Relaxed point defects in ScHf3N (Pmn21)

Each is one defect in a periodic cell, named by the atoms that it adds and removes. Nearby atoms may have rearranged, and its site needn't be the most stable one. Unless it was free, the lattice is the bulk crystal's, which may come from another functional.

Ag in place of one N atom (AgHf36N11Sc12), relaxed in r2SCAN:
60
Lattice="6.445 5.637 -5.1388 -6.445 5.637 -5.1388 0 0 15.4163" pbc="T T T"
Hf 0 10.308 -7.702
N 0 8.419 -6.456
Hf -3.252 6.587 -5.167
Sc 0 6.554 -5.174
Hf 3.252 6.587 -5.167
Hf -1.609 9.157 -5.141
Hf 1.609 9.157 -5.141
N -3.2 8.407 -3.844
N 3.2 8.407 -3.844
Sc -3.23 4.655 -2.581
Hf 0 4.678 -2.609
Sc 3.23 4.655 -2.581
Hf -1.609 7.558 -2.514
Hf 1.609 7.558 -2.514
Hf 0 10.236 -2.413
N 0 2.894 -1.282
N 0 8.419 -1.258
Sc 0 0.989 -0.001
Hf -1.61 3.677 0.044
Hf 1.61 3.677 0.044
Hf -3.29 6.638 -0.032
Sc 0 6.583 0
Hf 3.29 6.638 -0.032
Hf -1.577 9.302 0.047
Hf 1.577 9.302 0.047
N -3.204 8.447 1.271
N 3.204 8.447 1.271
Hf -1.678 1.939 2.522
Hf 1.678 1.939 2.522
Sc -3.299 4.694 2.484
Hf 0 4.729 2.526
Sc 3.299 4.694 2.484
Hf -1.605 7.609 2.604
Hf 1.605 7.609 2.604
Hf 0 10.329 2.588
N 0 8.515 3.858
Ag 0 2.514 4.718
Hf -3.339 6.663 5.067
Sc 0 6.653 5.081
Hf 3.339 6.663 5.067
Hf -1.911 4.078 5.232
Hf 1.911 4.078 5.232
Hf -1.618 9.308 5.178
Hf 1.618 9.308 5.178
Sc 0 0.283 5.484
N -3.223 8.416 6.414
N 3.223 8.416 6.414
Hf 0 4.731 7.621
Hf -1.601 2.061 7.678
Hf 1.601 2.061 7.678
Hf -1.599 7.564 7.707
Hf 1.599 7.564 7.707
Sc -3.297 4.702 7.75
Sc 3.297 4.702 7.75
N 0 2.938 8.951
Sc 0 1.031 10.221
Hf -1.606 3.691 10.297
Hf 1.606 3.691 10.297
Hf -1.601 2.008 12.876
Hf 1.601 2.008 12.876
